Relaxed structures: F-43m LiZnP(110) on Ibam SiSe2(010)

3 cells of LiZnP(110) on 2 of SiSe2(010), with [001] along [001]; the film is strained by +2.8% and −0.4% in the plane and −0.5% along its normal. The learned potential PET-MAD placed the film on the substrate, for up to three pairs of terminations. DFT then relaxed up to 6 Å on each side of the interface, with the rest of the substrate held and the rest of the film rigid, and the same atoms of each slab alone.

The interface (33 Li, 33 P, 32 Se, 16 Si and 33 Zn atoms), relaxed in r2SCAN+rVV10:
147
Lattice="5.8508 0 0 0 12.0155 0 0 0 53.76" pbc="T T F"
Se 2.925 1.771 6.798
Se 5.848 4.267 6.807
Se 2.925 7.778 6.798
Se 5.848 10.275 6.807
Si 1.46 3.014 8.024
Si 4.387 3.014 8.027
Si 1.46 9.021 8.024
Si 4.387 9.022 8.027
Se 0 1.739 9.228
Se 2.922 4.278 9.237
Se 0 7.747 9.228
Se 2.922 10.286 9.237
Se 2.925 1.283 11.691
Se 0 4.725 11.691
Se 2.925 7.29 11.691
Se 0 10.733 11.691
Si 1.463 0 12.887
Si 4.388 0 12.887
Si 1.463 6.008 12.887
Si 4.388 6.008 12.887
Se 0 1.283 14.083
Se 2.925 4.725 14.083
Se 0 7.29 14.083
Se 2.925 10.733 14.083
Se 2.925 1.721 16.512
Se 0 4.287 16.512
Se 2.925 7.729 16.512
Se 0 10.294 16.512
Si 1.463 3.004 17.708
Si 4.388 3.004 17.708
Si 1.463 9.012 17.708
Si 4.388 9.012 17.708
Se 0 1.721 18.904
Se 2.925 4.287 18.904
Se 0 7.729 18.904
Se 2.925 10.294 18.904
Se 3.211 1.352 21.287
Se 0.229 10.817 21.273
Se 2.232 6.906 21.438
Si 1.703 0.091 22.447
Si 4.658 0.083 22.526
Se 5.132 4.64 22.505
Si 0.728 6.32 23.051
Si 3.711 6.331 23.067
Se 5.154 8.028 23.473
Se 0.292 1.3 23.744
Se 3.137 10.892 23.77
Se 2.22 5.885 24.784
Li 3.409 11.842 26.444
Li 3.403 3.87 26.522
Li 3.427 7.848 26.501
P 4.896 1.863 26.824
P 4.979 5.852 26.804
P 4.971 9.859 26.787
Zn 0.211 3.84 27.228
Zn 0.243 7.864 27.215
Zn 0.195 11.877 27.217
Zn 3.524 5.857 28.745
P 2.072 7.864 28.75
Zn 3.531 9.873 28.733
P 2.051 11.871 28.738
Zn 3.499 1.858 28.767
P 2.047 3.856 28.76
Li 0.595 1.851 28.864
Li 0.623 5.861 28.867
Li 0.615 9.867 28.855
P 4.944 1.854 30.816
Zn 0.547 3.858 30.809
Li 3.479 3.858 30.784
P 4.947 5.862 30.805
Zn 0.555 7.866 30.804
Li 3.482 7.866 30.781
P 4.948 9.866 30.805
Zn 0.55 11.865 30.804
Li 3.473 11.866 30.775
Li 0.566 1.855 32.794
Zn 3.491 1.855 32.794
P 2.029 3.858 32.794
Li 0.566 5.861 32.794
Zn 3.491 5.861 32.794
P 2.029 7.863 32.794
Li 0.566 9.866 32.794
Zn 3.491 9.866 32.794
P 2.029 11.868 32.794
P 4.954 1.855 34.795
Zn 0.566 3.858 34.795
Li 3.491 3.858 34.795
P 4.954 5.861 34.795
Zn 0.566 7.863 34.795
Li 3.491 7.863 34.795
P 4.954 9.866 34.795
Zn 0.566 11.868 34.795
Li 3.491 11.868 34.795
Li 0.566 1.855 36.796
Zn 3.491 1.855 36.796
P 2.029 3.858 36.796
Li 0.566 5.861 36.796
Zn 3.491 5.861 36.796
P 2.029 7.863 36.796
Li 0.566 9.866 36.796
Zn 3.491 9.866 36.796
P 2.029 11.868 36.796
P 4.954 1.855 38.798
Zn 0.566 3.858 38.798
Li 3.491 3.858 38.798
P 4.954 5.861 38.798
Zn 0.566 7.863 38.798
Li 3.491 7.863 38.798
P 4.954 9.866 38.798
Zn 0.566 11.868 38.798
Li 3.491 11.868 38.798
Li 0.566 1.855 40.799
Zn 3.491 1.855 40.799
P 2.029 3.858 40.799
Li 0.566 5.861 40.799
Zn 3.491 5.861 40.799
P 2.029 7.863 40.799
Li 0.566 9.866 40.799
Zn 3.491 9.866 40.799
P 2.029 11.868 40.799
P 4.944 1.857 42.771
Zn 0.548 3.859 42.78
Li 3.481 3.86 42.793
P 4.944 5.862 42.771
Zn 0.548 7.864 42.78
Li 3.481 7.865 42.793
P 4.944 9.867 42.771
Zn 0.548 11.869 42.78
Li 3.481 11.87 42.793
Li 0.624 1.859 44.709
Li 0.624 5.865 44.709
Li 0.624 9.87 44.709
Zn 3.534 1.858 44.818
P 2.067 3.861 44.828
Zn 3.534 5.863 44.818
P 2.067 7.867 44.828
Zn 3.534 9.868 44.818
P 2.067 11.872 44.828
Zn 0.223 3.864 46.359
Zn 0.223 7.869 46.359
Zn 0.223 11.874 46.359
P 4.957 1.859 46.78
P 4.957 5.864 46.78
P 4.957 9.87 46.78
Li 3.471 3.864 46.97
Li 3.471 7.869 46.97
Li 3.471 11.874 46.97

The strained slab of F-43m LiZnP(110) alone (33 Li, 33 P and 33 Zn atoms), relaxed in r2SCAN+rVV10:
99
Lattice="5.8508 0 0 0 12.0155 0 0 0 33.6" pbc="T T F"
Li 3.478 3.862 6.627
Li 3.478 7.867 6.626
Li 3.479 11.872 6.626
P 4.964 1.858 6.816
P 4.965 5.862 6.816
P 4.965 9.867 6.816
Zn 0.23 3.861 7.237
Zn 0.23 7.866 7.237
Zn 0.23 11.872 7.237
Zn 3.541 1.855 8.779
P 2.074 3.859 8.768
Zn 3.541 5.86 8.779
P 2.075 7.864 8.769
Zn 3.541 9.865 8.779
P 2.075 11.869 8.769
Li 0.632 1.856 8.887
Li 0.63 5.862 8.886
Li 0.631 9.867 8.886
P 4.952 1.854 10.826
Zn 0.554 3.856 10.816
Li 3.487 3.858 10.802
P 4.952 5.86 10.826
Zn 0.555 7.862 10.816
Li 3.487 7.863 10.803
P 4.952 9.865 10.825
Zn 0.554 11.867 10.816
Li 3.486 11.868 10.803
Li 0.573 1.853 12.798
Zn 3.498 1.853 12.798
P 2.035 3.856 12.798
Li 0.573 5.858 12.798
Zn 3.498 5.858 12.798
P 2.035 7.861 12.798
Li 0.573 9.863 12.798
Zn 3.498 9.863 12.798
P 2.035 11.866 12.798
P 4.961 1.853 14.799
Zn 0.573 3.856 14.799
Li 3.498 3.856 14.799
P 4.961 5.858 14.799
Zn 0.573 7.861 14.799
Li 3.498 7.861 14.799
P 4.961 9.863 14.799
Zn 0.573 11.866 14.799
Li 3.498 11.866 14.799
Li 0.573 1.853 16.8
Zn 3.498 1.853 16.8
P 2.035 3.856 16.8
Li 0.573 5.858 16.8
Zn 3.498 5.858 16.8
P 2.035 7.861 16.8
Li 0.573 9.863 16.8
Zn 3.498 9.863 16.8
P 2.035 11.866 16.8
P 4.961 1.853 18.802
Zn 0.573 3.856 18.802
Li 3.498 3.856 18.802
P 4.961 5.858 18.802
Zn 0.573 7.861 18.802
Li 3.498 7.861 18.802
P 4.961 9.863 18.802
Zn 0.573 11.866 18.802
Li 3.498 11.866 18.802
Li 0.573 1.853 20.803
Zn 3.498 1.853 20.803
P 2.035 3.856 20.803
Li 0.573 5.858 20.803
Zn 3.498 5.858 20.803
P 2.035 7.861 20.803
Li 0.573 9.863 20.803
Zn 3.498 9.863 20.803
P 2.035 11.866 20.803
P 4.952 1.854 22.775
Zn 0.555 3.856 22.784
Li 3.488 3.858 22.797
P 4.952 5.859 22.775
Zn 0.555 7.861 22.784
Li 3.488 7.863 22.797
P 4.952 9.865 22.775
Zn 0.555 11.867 22.784
Li 3.488 11.868 22.797
Li 0.631 1.857 24.713
Li 0.631 5.862 24.713
Li 0.631 9.867 24.713
Zn 3.541 1.855 24.822
P 2.074 3.859 24.832
Zn 3.541 5.86 24.822
P 2.074 7.864 24.832
Zn 3.541 9.866 24.822
P 2.074 11.869 24.832
Zn 0.23 3.861 26.363
Zn 0.23 7.866 26.363
Zn 0.23 11.871 26.363
P 4.964 1.857 26.784
P 4.964 5.862 26.784
P 4.964 9.867 26.784
Li 3.478 3.861 26.974
Li 3.478 7.867 26.974
Li 3.478 11.872 26.974
